Relaxed structures from a DFT study of the reaction O-Hf(C5H5)(NMe2)2* + H2O → O-Hf(C5H5)(NMe2)(OH)* + HNMe2 (co-reactant's ligand exchange; following O-H* + HfCp(NMe2)3 → O-Hf(C5H5)(NMe2)2* + HNMe2; the grafted Hf is bonded to two O of the surface) on hydroxylated monoclinic HfO2(-111), with 2.3 terminal OH and 2.3 bridging OH per nm²

They can include metastable forms and reference structures, such as a clean host or a free molecule. Learned potentials proposed many of the starting structures, and made any amorphous part.

A slab (C9H30Hf37N2O79), relaxed in r2SCAN+rVV10 with the first 45 atoms held:
157
Lattice="11.8704 0 0 -4.9449 11.0328 0 0 0 27.5" pbc="T T F"
H 5.751 0.775 6.004
H 0.148 4.439 6
H 6.411 8.122 6.001
O 6.536 0.742 6.556
O 0.933 4.409 6.553
O 7.196 8.091 6.554
H 7.313 2.317 6.789
H 1.708 5.995 6.787
H -3.897 9.674 6.787
O 7.827 3.063 7.194
O 2.221 6.74 7.193
O -3.384 10.418 7.194
O 10.59 0.437 7.717
O 4.985 4.115 7.717
O -0.62 7.793 7.717
O 4.18 0.523 7.891
O -1.425 4.201 7.891
O 4.84 7.878 7.891
O 1.743 1.992 8.309
Hf 9.5 2.307 8.263
O 8.008 5.67 8.308
Hf 3.895 5.984 8.263
O 2.403 9.348 8.307
Hf -1.71 9.662 8.263
Hf 6.26 0.164 8.485
O 8.253 0.694 8.528
Hf 3.756 2.563 8.468
Hf 0.655 3.841 8.484
O 2.648 4.372 8.528
Hf -1.849 6.241 8.467
Hf 6.92 7.519 8.484
O -2.957 8.05 8.527
Hf 4.416 9.918 8.467
Hf 0.508 0.409 8.787
Hf 6.774 4.087 8.787
Hf 1.168 7.764 8.787
O 5.817 2.116 9.188
O 0.213 5.793 9.187
O 6.478 9.47 9.187
O -0.556 2.245 9.378
O 5.71 5.923 9.378
O 0.104 9.6 9.378
O 8.502 3.201 9.728
O 2.897 6.879 9.728
O -2.708 10.556 9.728
O 3.695 2.76 10.433
O -1.901 6.457 10.438
O 4.361 10.125 10.43
O 6.603 0.148 10.795
O 1.017 3.823 10.799
O 7.286 7.509 10.794
O 0.206 0.294 10.939
O 6.473 3.983 10.939
O 0.868 7.661 10.952
Hf 5.479 1.982 11.305
Hf -0.122 5.667 11.322
Hf 6.159 9.329 11.29
Hf -0.264 2.279 11.531
Hf 6.001 5.967 11.53
O 4.22 0.407 11.627
O -1.382 4.085 11.585
O 4.876 7.777 11.584
Hf 0.384 9.642 11.606
O 9.625 1.678 11.663
Hf 8.517 3.493 11.738
O 4.024 5.365 11.684
Hf 2.9 7.179 11.74
O -1.581 9.03 11.691
Hf -2.689 10.836 11.754
Hf 8.359 0.122 11.966
Hf 2.776 3.793 11.989
Hf -2.81 7.455 12.015
O 8.048 5.477 12.343
O 1.771 1.772 12.358
O 2.421 9.168 12.352
O 7.232 1.947 12.501
O 1.636 5.632 12.518
O -3.971 9.303 12.516
O 5.2 10.357 12.839
O 4.543 2.974 12.854
O -1.06 6.634 12.891
O 6.016 6.298 13.544
O -0.284 2.55 13.562
O 0.339 9.881 13.66
O 8.839 3.496 13.871
O 3.204 7.227 13.89
O -2.386 10.839 13.977
O 8.029 0.005 14.08
O 2.421 3.675 14.072
O -3.14 7.357 14.138
Hf 7.743 5.364 14.445
Hf 1.462 1.677 14.475
Hf 2.105 9.045 14.475
Hf 7.597 1.959 14.741
O 6.244 8.768 14.725
O 6.516 3.811 14.785
O 0.001 5.055 14.838
Hf 1.992 5.61 14.77
Hf -3.657 9.297 14.77
Hf 5.132 10.576 14.797
O 5.609 1.413 14.869
Hf 4.482 3.248 14.864
O 0.218 0.108 14.985
Hf -1.262 3.446 15.038
Hf -1.107 6.84 14.978
Hf 4.987 7.178 14.993
O 0.925 7.441 14.99
Hf -0.634 10.904 15.239
O 9.633 1.565 15.431
O 4.072 5.305 15.367
O 3.233 1.704 15.491
O 9.476 5.253 15.534
O -1.533 8.912 15.609
O 3.919 9.03 15.567
O 0.424 2.675 16.094
O 6.647 6.356 16.109
O 1.2 10.088 16.097
H 0.97 3.42 16.463
H 7.165 7.093 16.498
H 1.709 10.777 16.551
O 1.824 4.91 16.702
O -3.834 8.781 16.708
O 7.307 1.829 16.803
H 5.997 2.779 17.122
O 5.166 3.347 17.077
H 5.492 4.259 17.114
H 2.667 4.8 17.152
H 8.116 1.84 17.322
N -0.955 6.917 17.339
H 0.457 8.514 17.316
H 1.714 0.59 17.44
H -0.305 4.934 17.646
H 1.16 6.931 17.55
N -1.271 10.777 17.605
Hf -2.176 8.729 17.7
H 2.996 1.759 17.751
H -2.06 5.191 17.845
C 0.297 7.55 17.806
C 2.651 0.749 17.979
C -1.075 5.619 18.016
H 5.373 0.933 18.111
C 4.847 0.037 18.454
H 0.613 10.246 18.462
H 0.301 7.68 18.896
H 6.804 7.976 18.919
H 2.441 0.701 19.052
H -0.915 5.717 19.096
C 7.759 8.195 19.371
H 4.539 0.23 19.487
H 8.712 6.201 19.488
C -3.092 7.266 19.633
H -4.183 10.4 19.574
C -3.634 9.479 19.69
C -1.98 7.974 20.16
C -2.317 9.34 20.194
H -1.058 7.54 20.511
H -1.693 10.134 20.574

A slab (C9H30Hf37N2O79), relaxed in r2SCAN+rVV10 with the first 45 atoms held:
157
Lattice="11.8704 0 0 -4.9449 11.0328 0 0 0 27.5" pbc="T T F"
H 5.751 0.775 6.004
H 0.148 4.439 6
H 6.411 8.122 6.001
O 6.536 0.742 6.556
O 0.933 4.409 6.553
O 7.196 8.091 6.554
H 7.313 2.317 6.789
H 1.708 5.995 6.787
H -3.897 9.674 6.787
O 7.827 3.063 7.194
O 2.221 6.74 7.193
O -3.384 10.418 7.194
O 10.59 0.437 7.717
O 4.985 4.115 7.717
O -0.62 7.793 7.717
O 4.18 0.523 7.891
O -1.425 4.201 7.891
O 4.84 7.878 7.891
O 1.743 1.992 8.309
Hf 9.5 2.307 8.263
O 8.008 5.67 8.308
Hf 3.895 5.984 8.263
O 2.403 9.348 8.307
Hf -1.71 9.662 8.263
Hf 6.26 0.164 8.485
O 8.253 0.694 8.528
Hf 3.756 2.563 8.468
Hf 0.655 3.841 8.484
O 2.648 4.372 8.528
Hf -1.849 6.241 8.467
Hf 6.92 7.519 8.484
O -2.957 8.05 8.527
Hf 4.416 9.918 8.467
Hf 0.508 0.409 8.787
Hf 6.774 4.087 8.787
Hf 1.168 7.764 8.787
O 5.817 2.116 9.188
O 0.213 5.793 9.187
O 6.478 9.47 9.187
O -0.556 2.245 9.378
O 5.71 5.923 9.378
O 0.104 9.6 9.378
O 8.502 3.201 9.728
O 2.897 6.879 9.728
O -2.708 10.556 9.728
O 3.701 2.753 10.43
O -1.906 6.459 10.438
O 4.358 10.121 10.436
O 6.615 0.145 10.798
O 1.008 3.825 10.784
O 7.282 7.507 10.806
O 0.207 0.295 10.94
O 6.477 3.977 10.939
O 0.865 7.665 10.948
Hf 5.503 1.968 11.287
Hf -0.131 5.669 11.319
Hf 6.143 9.339 11.312
Hf -0.268 2.277 11.528
Hf 6.002 5.964 11.53
O 4.228 0.414 11.624
O -1.39 4.086 11.584
O 4.879 7.768 11.611
Hf 0.387 9.642 11.607
O 9.627 1.679 11.678
Hf 8.513 3.488 11.746
O 4.016 5.364 11.659
Hf 2.896 7.179 11.741
O -1.582 9.031 11.692
Hf -2.682 10.843 11.745
Hf 8.379 0.109 12.003
Hf 2.759 3.806 11.955
Hf -2.814 7.45 12.017
O 1.78 1.782 12.341
O 8.045 5.473 12.357
O 2.414 9.162 12.365
O 7.23 1.938 12.519
O 1.624 5.634 12.5
O -3.959 9.309 12.514
O 4.568 3.011 12.827
O -1.067 6.635 12.892
O 5.198 10.34 12.866
O -0.259 2.595 13.546
O 5.988 6.202 13.558
O 0.323 9.879 13.658
O 8.797 3.505 13.889
O 3.195 7.191 13.885
O 2.428 3.69 14.035
O -2.361 10.868 13.968
O -3.156 7.351 14.147
O 3.095 11.017 14.113
Hf 1.473 1.701 14.457
Hf 7.732 5.345 14.476
Hf 2.094 9.038 14.488
O 6.247 8.74 14.706
Hf -3.655 9.32 14.715
O 5.6 1.42 14.838
Hf 7.599 1.932 14.797
Hf 4.508 3.255 14.77
O 0 5.068 14.839
Hf 1.986 5.606 14.769
O 0.232 0.123 14.878
Hf 5.132 10.575 14.895
Hf -1.266 3.452 15.024
O 6.522 3.785 15.01
Hf -1.115 6.842 14.977
Hf 4.982 7.155 14.988
O 0.91 7.441 14.992
Hf -0.627 10.915 15.232
O 9.673 1.597 15.392
O 4.073 5.264 15.389
O 3.258 1.761 15.491
O 9.48 5.258 15.539
O -1.591 8.921 15.61
O 3.888 8.957 15.581
O 0.431 2.684 16.079
O 6.664 6.401 16.107
O 1.177 10.095 16.088
H 0.968 3.425 16.462
H 7.174 7.146 16.471
H 1.71 10.833 16.483
O 1.812 4.949 16.713
O -3.896 9.005 16.726
O 7.406 1.346 16.754
H 2.669 4.875 17.144
H 6.609 9.787 17.082
O 5.727 10.282 17.11
H 8.25 1.308 17.213
N -0.993 6.96 17.343
H 0.402 8.579 17.319
H 1.674 0.607 17.417
H 5.074 9.646 17.428
H 1.123 7.005 17.531
N -1.297 10.818 17.601
H 2.94 1.79 17.718
H -0.319 4.987 17.658
Hf -2.204 8.79 17.695
C 0.253 7.608 17.802
H -2.074 5.222 17.862
C 2.608 0.778 17.959
C -1.096 5.665 18.028
H 5.313 1.042 18.054
C 4.824 0.133 18.425
H 0.623 10.372 18.421
H 0.269 7.728 18.894
H 6.79 7.961 18.932
H 2.393 0.744 19.031
H -0.932 5.771 19.107
C 7.744 8.223 19.365
H 4.527 0.323 19.462
H 8.742 6.253 19.505
H -4.257 10.428 19.55
C -3.085 7.321 19.638
C -3.684 9.523 19.676
C -1.993 8.062 20.156
C -2.364 9.421 20.178
H -1.06 7.655 20.51
H -1.759 10.233 20.546

A slab (C9H30Hf37N2O79), relaxed in r2SCAN+rVV10 with the first 45 atoms held:
157
Lattice="11.8704 0 0 -4.9449 11.0328 0 0 0 27.5" pbc="T T F"
H 5.751 0.775 6.004
H 0.148 4.439 6
H 6.411 8.122 6.001
O 6.536 0.742 6.556
O 0.933 4.409 6.553
O 7.196 8.091 6.554
H 7.313 2.317 6.789
H 1.708 5.995 6.787
H -3.897 9.674 6.787
O 7.827 3.063 7.194
O 2.221 6.74 7.193
O -3.384 10.418 7.194
O 10.59 0.437 7.717
O 4.985 4.115 7.717
O -0.62 7.793 7.717
O 4.18 0.523 7.891
O -1.425 4.201 7.891
O 4.84 7.878 7.891
O 1.743 1.992 8.309
Hf 9.5 2.307 8.263
O 8.008 5.67 8.308
Hf 3.895 5.984 8.263
O 2.403 9.348 8.307
Hf -1.71 9.662 8.263
Hf 6.26 0.164 8.485
O 8.253 0.694 8.528
Hf 3.756 2.563 8.468
Hf 0.655 3.841 8.484
O 2.648 4.372 8.528
Hf -1.849 6.241 8.467
Hf 6.92 7.519 8.484
O -2.957 8.05 8.527
Hf 4.416 9.918 8.467
Hf 0.508 0.409 8.787
Hf 6.774 4.087 8.787
Hf 1.168 7.764 8.787
O 5.817 2.116 9.188
O 0.213 5.793 9.187
O 6.478 9.47 9.187
O -0.556 2.245 9.378
O 5.71 5.923 9.378
O 0.104 9.6 9.378
O 8.502 3.201 9.728
O 2.897 6.879 9.728
O -2.708 10.556 9.728
O 3.695 2.759 10.435
O -1.902 6.452 10.439
O 4.36 10.124 10.43
O 6.602 0.149 10.795
O 1.017 3.822 10.8
O 7.286 7.508 10.795
O 0.206 0.294 10.937
O 6.474 3.982 10.94
O 0.867 7.66 10.951
Hf 5.478 1.983 11.308
Hf -0.121 5.665 11.321
Hf 6.158 9.329 11.29
Hf -0.265 2.278 11.531
Hf 6.001 5.966 11.531
O 4.221 0.406 11.631
O -1.382 4.084 11.591
O 4.877 7.777 11.586
Hf 0.384 9.641 11.603
O 9.624 1.68 11.661
Hf 8.516 3.495 11.739
O 4.022 5.366 11.679
Hf 2.901 7.18 11.74
O -1.582 9.028 11.689
Hf -2.689 10.836 11.752
Hf 8.359 0.122 11.964
Hf 2.778 3.792 11.991
Hf -2.811 7.452 12.016
O 1.77 1.771 12.357
O 8.046 5.475 12.351
O 2.418 9.17 12.35
O 7.231 1.949 12.503
O 1.637 5.631 12.517
O -3.97 9.304 12.514
O 5.201 10.364 12.835
O 4.547 2.982 12.86
O -1.057 6.632 12.889
O 6.008 6.281 13.545
O -0.288 2.543 13.564
O 0.335 9.87 13.659
O 8.827 3.491 13.876
O 3.201 7.235 13.888
O -2.385 10.84 13.975
O 8.03 0 14.079
O 2.414 3.667 14.073
O -3.139 7.357 14.135
Hf 1.465 1.678 14.474
Hf 7.731 5.364 14.462
Hf 2.107 9.043 14.475
Hf 7.592 1.952 14.741
O 6.241 8.771 14.705
O 5.606 1.396 14.833
O 0.001 5.05 14.84
Hf 1.992 5.611 14.761
Hf -3.661 9.297 14.761
Hf 5.132 10.574 14.794
Hf 4.488 3.258 14.875
O 6.515 3.801 14.852
O 0.219 0.109 14.989
Hf -1.267 3.443 15.036
Hf -1.107 6.836 14.971
Hf 4.99 7.174 14.999
O 0.923 7.44 14.99
Hf -0.631 10.898 15.225
O 4.064 5.304 15.337
O 9.629 1.566 15.436
O 3.231 1.702 15.505
O 9.477 5.252 15.528
O -1.538 8.907 15.612
O 3.921 9.029 15.57
O 0.425 2.675 16.097
O 6.67 6.398 16.084
O 1.193 10.086 16.103
H 0.971 3.419 16.462
H 7.181 7.142 16.467
H 1.708 10.784 16.539
O 1.846 4.921 16.703
O -3.844 8.782 16.701
O 7.293 1.758 16.803
H 6.001 2.702 17.112
O 5.104 3.166 17.094
H 2.706 4.866 17.129
H 8.106 1.793 17.315
N -0.958 6.904 17.334
H 0.455 8.5 17.309
H 1.671 0.502 17.471
H 4.522 2.612 17.625
H -0.295 4.925 17.632
H 1.155 6.918 17.551
N -1.289 10.761 17.621
H 2.88 1.727 17.731
Hf -2.188 8.707 17.694
H -2.052 5.169 17.831
C 0.292 7.539 17.802
C 2.61 0.7 17.996
C -1.07 5.603 18.005
H 5.422 0.837 18.13
H 0.549 10.17 18.53
C -0.123 11.025 18.487
H 0.293 7.672 18.893
H 6.792 7.926 18.898
H 2.415 0.673 19.072
H -0.912 5.697 19.086
C 7.743 8.151 19.355
H 4.506 0.228 19.509
H 8.707 6.163 19.457
C -3.102 7.227 19.613
H -4.217 10.352 19.581
C -3.66 9.435 19.688
C -1.998 7.937 20.151
C -2.344 9.3 20.196
H -1.073 7.506 20.501
H -1.728 10.093 20.589

A slab (C9H30Hf37N2O79), relaxed in r2SCAN+rVV10 with the first 45 atoms held:
157
Lattice="11.8704 0 0 -4.9449 11.0328 0 0 0 27.5" pbc="T T F"
H 5.751 0.775 6.004
H 0.148 4.439 6
H 6.411 8.122 6.001
O 6.536 0.742 6.556
O 0.933 4.409 6.553
O 7.196 8.091 6.554
H 7.313 2.317 6.789
H 1.708 5.995 6.787
H -3.897 9.674 6.787
O 7.827 3.063 7.194
O 2.221 6.74 7.193
O -3.384 10.418 7.194
O 10.59 0.437 7.717
O 4.985 4.115 7.717
O -0.62 7.793 7.717
O 4.18 0.523 7.891
O -1.425 4.201 7.891
O 4.84 7.878 7.891
O 1.743 1.992 8.309
Hf 9.5 2.307 8.263
O 8.008 5.67 8.308
Hf 3.895 5.984 8.263
O 2.403 9.348 8.307
Hf -1.71 9.662 8.263
Hf 6.26 0.164 8.485
O 8.253 0.694 8.528
Hf 3.756 2.563 8.468
Hf 0.655 3.841 8.484
O 2.648 4.372 8.528
Hf -1.849 6.241 8.467
Hf 6.92 7.519 8.484
O -2.957 8.05 8.527
Hf 4.416 9.918 8.467
Hf 0.508 0.409 8.787
Hf 6.774 4.087 8.787
Hf 1.168 7.764 8.787
O 5.817 2.116 9.188
O 0.213 5.793 9.187
O 6.478 9.47 9.187
O -0.556 2.245 9.378
O 5.71 5.923 9.378
O 0.104 9.6 9.378
O 8.502 3.201 9.728
O 2.897 6.879 9.728
O -2.708 10.556 9.728
O 3.695 2.76 10.433
O -1.901 6.457 10.439
O 4.362 10.126 10.43
O 6.603 0.148 10.795
O 1.017 3.823 10.799
O 7.286 7.509 10.794
O 0.206 0.294 10.939
O 6.473 3.983 10.94
O 0.868 7.661 10.952
Hf 5.48 1.982 11.305
Hf -0.122 5.667 11.322
Hf 6.158 9.329 11.29
Hf -0.264 2.279 11.531
Hf 6.001 5.967 11.53
O 4.22 0.407 11.627
O -1.382 4.085 11.585
O 4.876 7.777 11.584
Hf 0.384 9.642 11.606
O 9.625 1.679 11.662
Hf 8.517 3.493 11.738
O 4.024 5.366 11.683
Hf 2.9 7.179 11.74
O -1.581 9.03 11.69
Hf -2.689 10.836 11.754
Hf 8.359 0.122 11.966
Hf 2.776 3.793 11.988
Hf -2.81 7.455 12.015
O 8.048 5.477 12.343
O 1.771 1.773 12.358
O 2.421 9.168 12.353
O 7.232 1.947 12.501
O 1.636 5.632 12.518
O -3.971 9.302 12.516
O 5.2 10.357 12.839
O 4.543 2.974 12.854
O -1.06 6.633 12.892
O 6.016 6.296 13.544
O -0.284 2.55 13.562
O 0.34 9.882 13.66
O 8.839 3.496 13.871
O 3.204 7.227 13.89
O -2.386 10.839 13.977
O 8.029 0.005 14.08
O 2.421 3.674 14.072
O -3.14 7.357 14.138
Hf 7.743 5.364 14.445
Hf 1.462 1.677 14.475
Hf 2.106 9.046 14.475
Hf 7.596 1.959 14.742
O 6.244 8.768 14.725
O 6.517 3.811 14.788
O 0.001 5.055 14.838
Hf 1.991 5.61 14.77
Hf -3.657 9.296 14.77
Hf 5.132 10.576 14.797
O 5.608 1.413 14.868
Hf 4.482 3.248 14.863
O 0.218 0.108 14.986
Hf -1.262 3.446 15.038
Hf -1.107 6.84 14.978
Hf 4.987 7.178 14.992
O 0.925 7.441 14.99
Hf -0.634 10.904 15.239
O 9.633 1.565 15.431
O 4.072 5.305 15.366
O 3.233 1.704 15.491
O 9.476 5.253 15.534
O -1.533 8.912 15.608
O 3.919 9.03 15.567
O 0.424 2.675 16.094
O 6.647 6.357 16.109
O 1.199 10.089 16.097
H 0.97 3.42 16.463
H 7.165 7.094 16.496
H 1.708 10.78 16.549
O 1.825 4.909 16.702
O -3.835 8.78 16.707
O 7.307 1.82 16.803
H 5.994 2.778 17.125
O 5.166 3.347 17.078
H 5.494 4.259 17.113
H 2.668 4.8 17.151
H 8.117 1.83 17.319
N -0.954 6.917 17.339
H 0.458 8.514 17.318
H 1.712 0.59 17.436
H 1.16 6.93 17.548
H -0.301 4.935 17.645
N -1.273 10.776 17.605
Hf -2.177 8.728 17.701
H 2.994 1.758 17.751
H -2.056 5.189 17.845
C 0.297 7.549 17.806
C 2.648 0.748 17.978
C -1.072 5.619 18.016
H 5.367 0.936 18.114
C 4.844 0.037 18.455
H 0.613 10.249 18.458
H 0.303 7.677 18.897
H 6.81 7.954 18.918
H 2.435 0.699 19.05
H -0.912 5.717 19.096
C 7.762 8.184 19.369
H 4.537 0.225 19.489
H 8.731 6.198 19.497
C -3.081 7.265 19.637
H -4.197 10.389 19.562
C -3.641 9.473 19.684
C -1.977 7.983 20.163
C -2.324 9.347 20.191
H -1.051 7.559 20.517
H -1.708 10.147 20.57

A slab (C7H23Hf37NO79), relaxed in r2SCAN+rVV10 with the first 45 atoms held:
147
Lattice="11.8704 0 0 -4.9449 11.0328 0 0 0 27.5" pbc="T T F"
H 5.751 0.775 6.004
H 0.148 4.439 6
H 6.411 8.122 6.001
O 6.536 0.742 6.556
O 0.933 4.409 6.553
O 7.196 8.091 6.554
H 7.313 2.317 6.789
H 1.708 5.995 6.787
H -3.897 9.674 6.787
O 7.827 3.063 7.194
O 2.221 6.74 7.193
O -3.384 10.418 7.194
O 10.59 0.437 7.717
O 4.985 4.115 7.717
O -0.62 7.793 7.717
O 4.18 0.523 7.891
O -1.425 4.201 7.891
O 4.84 7.878 7.891
O 1.743 1.992 8.309
Hf 9.5 2.307 8.263
O 8.008 5.67 8.308
Hf 3.895 5.984 8.263
O 2.403 9.348 8.307
Hf -1.71 9.662 8.263
Hf 6.26 0.164 8.485
O 8.253 0.694 8.528
Hf 3.756 2.563 8.468
Hf 0.655 3.841 8.484
O 2.648 4.372 8.528
Hf -1.849 6.241 8.467
Hf 6.92 7.519 8.484
O -2.957 8.05 8.527
Hf 4.416 9.918 8.467
Hf 0.508 0.409 8.787
Hf 6.774 4.087 8.787
Hf 1.168 7.764 8.787
O 5.817 2.116 9.188
O 0.213 5.793 9.187
O 6.478 9.47 9.187
O -0.556 2.245 9.378
O 5.71 5.923 9.378
O 0.104 9.6 9.378
O 8.502 3.201 9.728
O 2.897 6.879 9.728
O -2.708 10.556 9.728
O 3.698 2.762 10.432
O -1.914 6.444 10.432
O 4.363 10.121 10.434
O 6.608 0.147 10.791
O 1.009 3.817 10.787
O 7.283 7.505 10.798
O 0.21 0.294 10.941
O 6.473 3.98 10.938
O 0.866 7.664 10.946
Hf 5.493 1.973 11.289
Hf -0.122 5.662 11.302
Hf 6.158 9.33 11.294
Hf -0.268 2.274 11.536
Hf 6 5.96 11.543
O 4.22 0.415 11.62
O -1.382 4.081 11.611
O 4.888 7.771 11.609
Hf 0.385 9.641 11.601
O 9.623 1.677 11.668
Hf 8.51 3.49 11.747
O 4.023 5.362 11.669
Hf 2.903 7.181 11.744
O -1.586 9.034 11.697
Hf -2.689 10.842 11.756
Hf 8.359 0.121 11.977
Hf 2.758 3.804 11.967
Hf -2.827 7.456 12.008
O 1.78 1.783 12.359
O 8.036 5.467 12.367
O 2.428 9.163 12.352
O 7.224 1.946 12.504
O 1.637 5.634 12.489
O -3.969 9.305 12.527
O 4.56 3.01 12.838
O -1.066 6.645 12.84
O 5.213 10.358 12.846
O -0.28 2.518 13.567
O 5.983 6.213 13.581
O 0.357 9.923 13.633
O 8.796 3.488 13.899
O 3.235 7.198 13.896
O -2.391 10.879 13.985
O 8.042 0 14.078
O 2.42 3.689 14.055
O -3.152 7.332 14.126
Hf 1.47 1.689 14.485
Hf 7.739 5.345 14.5
Hf 2.105 9.049 14.48
O -0.002 5.041 14.749
O 5.599 1.421 14.835
Hf 7.593 1.924 14.81
Hf 4.504 3.256 14.787
Hf 1.99 5.62 14.767
O 0.919 7.44 14.843
O 6.256 8.75 14.752
Hf -3.644 9.288 14.792
Hf 5.143 10.566 14.804
Hf -1.091 6.824 14.876
O 0.237 0.099 15.018
Hf -1.273 3.443 15.025
O 6.516 3.785 15.011
Hf 4.996 7.154 15.031
Hf -0.626 10.91 15.214
O 9.677 1.564 15.421
O 4.041 5.261 15.43
O 3.258 1.766 15.515
O -1.538 8.914 15.484
O 9.503 5.246 15.556
O 3.923 9.019 15.564
O 0.426 2.716 16.103
O 6.688 6.396 16.111
O 1.155 10.043 16.094
H 0.924 3.479 16.481
H 7.207 7.137 16.493
H 1.688 10.763 16.508
O -3.732 8.733 16.748
O 7.384 1.352 16.759
O 1.649 5.157 16.752
O -0.754 7.087 17.008
H 8.222 1.317 17.229
H 1.59 0.343 17.302
H 2.458 5.116 17.27
H -0.23 6.422 17.468
N -1.317 10.757 17.529
Hf -1.974 8.656 17.59
H 2.708 1.631 17.746
C 2.475 0.576 17.899
H 5.239 1.07 17.943
C 4.768 0.169 18.355
H 0.592 10.432 18.414
H 2.213 0.434 18.954
H 7.591 7.005 19.016
H -1.851 5.927 19.243
H 4.438 0.41 19.37
C 8.475 7.511 19.373
C -2.11 6.947 19.484
C -3.31 8.871 19.745
H -4.125 9.579 19.739
C -1.22 7.956 19.924
H -0.16 7.841 20.1
C -1.969 9.142 20.096
H -1.585 10.084 20.452

A slab (C7H23Hf37NO79), relaxed in r2SCAN+rVV10 with the first 45 atoms held:
147
Lattice="11.8704 0 0 -4.9449 11.0328 0 0 0 27.5" pbc="T T F"
H 5.751 0.775 6.004
H 0.148 4.439 6
H 6.411 8.122 6.001
O 6.536 0.742 6.556
O 0.933 4.409 6.553
O 7.196 8.091 6.554
H 7.313 2.317 6.789
H 1.708 5.995 6.787
H -3.897 9.674 6.787
O 7.827 3.063 7.194
O 2.221 6.74 7.193
O -3.384 10.418 7.194
O 10.59 0.437 7.717
O 4.985 4.115 7.717
O -0.62 7.793 7.717
O 4.18 0.523 7.891
O -1.425 4.201 7.891
O 4.84 7.878 7.891
O 1.743 1.992 8.309
Hf 9.5 2.307 8.263
O 8.008 5.67 8.308
Hf 3.895 5.984 8.263
O 2.403 9.348 8.307
Hf -1.71 9.662 8.263
Hf 6.26 0.164 8.485
O 8.253 0.694 8.528
Hf 3.756 2.563 8.468
Hf 0.655 3.841 8.484
O 2.648 4.372 8.528
Hf -1.849 6.241 8.467
Hf 6.92 7.519 8.484
O -2.957 8.05 8.527
Hf 4.416 9.918 8.467
Hf 0.508 0.409 8.787
Hf 6.774 4.087 8.787
Hf 1.168 7.764 8.787
O 5.817 2.116 9.188
O 0.213 5.793 9.187
O 6.478 9.47 9.187
O -0.556 2.245 9.378
O 5.71 5.923 9.378
O 0.104 9.6 9.378
O 8.502 3.201 9.728
O 2.897 6.879 9.728
O -2.708 10.556 9.728
O 3.694 2.751 10.429
O -1.908 6.453 10.44
O 4.362 10.122 10.433
O 6.608 0.144 10.788
O 1.004 3.823 10.788
O 7.286 7.508 10.803
O 0.207 0.294 10.939
O 6.473 3.98 10.936
O 0.865 7.66 10.946
Hf 5.495 1.972 11.287
Hf -0.132 5.668 11.322
Hf 6.157 9.33 11.294
Hf -0.269 2.276 11.538
Hf 6.002 5.963 11.537
O 4.227 0.412 11.635
O -1.387 4.083 11.605
O 4.884 7.772 11.606
Hf 0.388 9.633 11.59
O 9.624 1.679 11.674
Hf 8.51 3.49 11.748
O 4.018 5.363 11.663
Hf 2.903 7.177 11.741
O -1.583 9.033 11.693
Hf -2.688 10.845 11.751
Hf 8.358 0.121 11.98
Hf 2.753 3.803 11.958
Hf -2.813 7.451 12.024
O 2.431 9.158 12.349
O 1.773 1.78 12.354
O 8.037 5.469 12.361
O 7.225 1.946 12.502
O 1.629 5.636 12.502
O -3.963 9.31 12.523
O 4.556 3.013 12.822
O 5.204 10.36 12.839
O -1.061 6.641 12.893
O -0.266 2.559 13.567
O 5.982 6.217 13.566
O 0.356 9.866 13.631
O 8.794 3.498 13.901
O 3.209 7.199 13.897
O 2.42 3.682 14.036
O -2.379 10.882 13.974
O -3.157 7.337 14.136
O 3.079 11.02 14.085
Hf 1.468 1.694 14.495
Hf 7.73 5.348 14.49
Hf 2.117 9.029 14.482
O 6.251 8.748 14.709
O 5.59 1.429 14.8
Hf 7.61 1.934 14.811
Hf 4.493 3.265 14.767
O -0.003 5.048 14.823
Hf 1.982 5.602 14.772
Hf -3.656 9.293 14.759
Hf 5.136 10.566 14.8
O 0.235 0.098 14.987
Hf -1.271 3.437 15.042
O 6.506 3.787 14.996
Hf -1.111 6.833 14.977
Hf 4.995 7.156 15.018
O 0.922 7.431 14.993
Hf -0.605 10.917 15.146
O 9.678 1.543 15.358
O 4.061 5.265 15.399
O 3.248 1.789 15.548
O 9.485 5.251 15.546
O -1.521 8.904 15.527
O 3.928 9.006 15.565
O 0.42 2.683 16.103
O 6.672 6.395 16.103
O 1.196 10.085 16.073
H 0.953 3.438 16.475
H 7.191 7.139 16.482
H 1.731 10.76 16.532
O 1.781 4.927 16.707
O -3.805 8.724 16.699
O 7.453 1.58 16.796
H 2.627 4.855 17.159
O -1.282 10.763 17.193
H 6.656 1.854 17.256
N -0.996 7.002 17.386
H 1.132 6.936 17.488
H 0.475 8.558 17.451
H 3.357 0.548 17.594
Hf -2.113 8.869 17.617
H -0.572 4.968 17.789
C 0.302 7.547 17.846
H -2.287 5.42 17.922
C -1.269 5.754 18.108
H 0.358 7.574 18.94
H 6.964 9.198 19.09
H -1.13 5.88 19.188
H 1.69 0.238 19.37
C -3.89 9.147 19.445
C -3.004 10.236 19.56
H 8.295 6.964 19.738
C -3.181 7.969 19.755
C -1.744 9.736 19.986
C -1.86 8.34 20.114
H -0.854 10.319 20.169
H -1.083 7.67 20.443
